Relaxed structures from a DFT study of gaseous TaOBr; name: bromooxotantalum

They can include metastable forms and fragments. An ion may have rearranged or come apart. Learned potentials proposed many of the starting structures.

The neutral form of TaOBr (1 Br, 1 O and 1 Ta atoms, triplet), relaxed in ωB97X-D3(BJ):
3
pbc="F F F"
Ta -0.57 0.231 -0.424
O -0.819 -1.442 -0.256
Br 1.389 1.211 0.68

The cation of TaOBr (1 Br, 1 O and 1 Ta atoms, charge +1, doublet), relaxed in ωB97X-D3(BJ):
3
pbc="F F F"
Ta -0.586 0.406 -0.421
O -0.819 -1.24 -0.309
Br 1.405 0.834 0.731

The anion of TaOBr (1 Br, 1 O and 1 Ta atoms, charge -1, doublet), relaxed in ωB97X-D3(BJ):
3
pbc="F F F"
Ta -0.519 0.204 -0.372
O -0.999 -1.457 -0.388
Br 1.518 1.253 0.76
